Relaxed crystal structures

Zn2Al (I4/mmm), relaxed in r2SCAN:
{"group": "I4/mmm", "cell": {"a": 2.772, "c": 11.727}, "sites": [["Al", "2a", 0, 0, 0], ["Zn", "4e", 0, 0, 0.3314]]}

HfZn2 (Fd-3m), relaxed in r2SCAN:
{"group": "Fd-3m", "origin": 2, "cell": {"a": 7.282}, "sites": [["Hf", "8a", 0.125, 0.125, 0.125], ["Zn", "16d", 0.5, 0.5, 0.5]]}

Zn2Al (P4/nmm), relaxed in r2SCAN:
{"group": "P4/nmm", "origin": 2, "cell": {"a": 2.773, "c": 11.626}, "sites": [["Al", "2c", 0.25, 0.25, 0.0887], ["Zn", "2c", 0.25, 0.25, 0.7429], ["Zn", "2c", 0.25, 0.25, 0.4191]]}

Zn2Al (I4/mmm), relaxed in r2SCAN:
{"group": "I4/mmm", "cell": {"a": 2.773, "c": 34.938}, "sites": [["Al", "2a", 0, 0, 0], ["Al", "4e", 0, 0, 0.2205], ["Zn", "4e", 0, 0, 0.4429], ["Zn", "4e", 0, 0, 0.1111], ["Zn", "4e", 0, 0, 0.3352]]}

Zn2Al (Pmma), relaxed in r2SCAN:
{"group": "Pmma", "cell": {"a": 4.712, "b": 2.734, "c": 13.933}, "sites": [["Al", "2e", 0.25, 0, 0.0575], ["Al", "2f", 0.25, 0.5, 0.8835], ["Zn", "2f", 0.25, 0.5, 0.2297], ["Zn", "2e", 0.25, 0, 0.3934], ["Zn", "2f", 0.25, 0.5, 0.5557], ["Zn", "2e", 0.25, 0, 0.7174]]}

BeZn2 (I4/mcm), relaxed in r2SCAN:
{"group": "I4/mcm", "cell": {"a": 5.857, "c": 4.355}, "sites": [["Be", "4a", 0, 0, 0.25], ["Zn", "8h", 0.157, 0.657, 0]]}

BeZn2 (P4/mmm), relaxed in r2SCAN:
{"group": "P4/mmm", "cell": {"a": 4.048, "c": 2.49}, "sites": [["Be", "1a", 0, 0, 0], ["Zn", "2e", 0, 0.5, 0.5]]}

BeZn2 (P4/mmm), relaxed in OFR2:
{"group": "P4/mmm", "cell": {"a": 4.023, "c": 2.482}, "sites": [["Be", "1a", 0, 0, 0], ["Zn", "2e", 0, 0.5, 0.5]]}

Zn2Al (P4/mmm), relaxed in r2SCAN:
{"group": "P4/mmm", "cell": {"a": 2.775, "c": 23.21}, "sites": [["Zn", "1a", 0, 0, 0], ["Zn", "2h", 0.5, 0.5, 0.0808], ["Al", "2g", 0, 0, 0.165], ["Al", "2h", 0.5, 0.5, 0.2535], ["Zn", "2g", 0, 0, 0.3377], ["Zn", "2h", 0.5, 0.5, 0.4189], ["Zn", "1b", 0, 0, 0.5]]}
